Relaxed structures from a DFT study of atomic Si adsorbed on Mo(110)

They can include metastable forms and reference structures, such as a clean host or a free molecule. Learned potentials proposed many of the starting structures, and made any amorphous part.

A slab (Mo64Si), relaxed in rev-vdW-DF2 with the first 32 atoms held:
65
Lattice="10.9074 0 0 -3.6358 10.2836 0 0 0 22.5" pbc="T T F"
Mo 0 0 6
Mo 2.727 0 6
Mo 5.454 0 6
Mo 8.181 0 6
Mo -0.909 2.571 6
Mo 1.818 2.571 6
Mo 4.545 2.571 6
Mo 7.272 2.571 6
Mo -1.818 5.142 6
Mo 0.909 5.142 6
Mo 3.636 5.142 6
Mo 6.363 5.142 6
Mo -2.727 7.713 6
Mo 0 7.713 6
Mo 2.727 7.713 6
Mo 5.454 7.713 6
Mo 0.909 1.285 8.226
Mo 3.636 1.285 8.226
Mo 6.363 1.285 8.226
Mo 9.089 1.285 8.226
Mo 0 3.856 8.226
Mo 2.727 3.856 8.226
Mo 5.454 3.856 8.226
Mo 8.181 3.856 8.226
Mo -0.909 6.427 8.226
Mo 1.818 6.427 8.226
Mo 4.545 6.427 8.226
Mo 7.272 6.427 8.226
Mo -1.818 8.998 8.226
Mo 0.909 8.998 8.226
Mo 3.636 8.998 8.226
Mo 6.363 8.998 8.226
Mo 5.468 0.021 10.44
Mo 9.075 5.121 10.44
Mo 2.73 0.002 10.469
Mo -0.903 2.563 10.466
Mo 1.817 2.571 10.456
Mo 4.538 2.579 10.467
Mo 7.271 2.571 10.467
Mo 0.904 5.14 10.469
Mo 6.353 5.145 10.467
Mo 3.621 5.153 10.47
Mo 0 7.713 10.457
Mo 2.727 7.719 10.469
Mo 5.453 7.713 10.456
Mo 8.18 7.708 10.469
Mo -3.623 10.274 10.469
Mo 4.553 10.281 10.466
Mo 0.921 1.272 12.604
Mo 3.62 1.316 12.6
Mo 6.367 1.292 12.592
Mo 9.084 1.289 12.601
Mo 0.017 3.824 12.602
Mo 8.176 3.85 12.592
Mo 2.711 3.87 12.605
Mo 5.456 3.855 12.6
Mo -0.963 6.355 12.605
Mo 4.526 6.437 12.605
Mo 7.238 6.433 12.6
Mo 3.672 8.993 12.601
Mo 6.38 8.993 12.604
Mo 0.959 9.073 12.605
Mo 1.801 6.437 12.674
Mo -1.802 8.989 12.676
Si 0.001 7.712 14.38
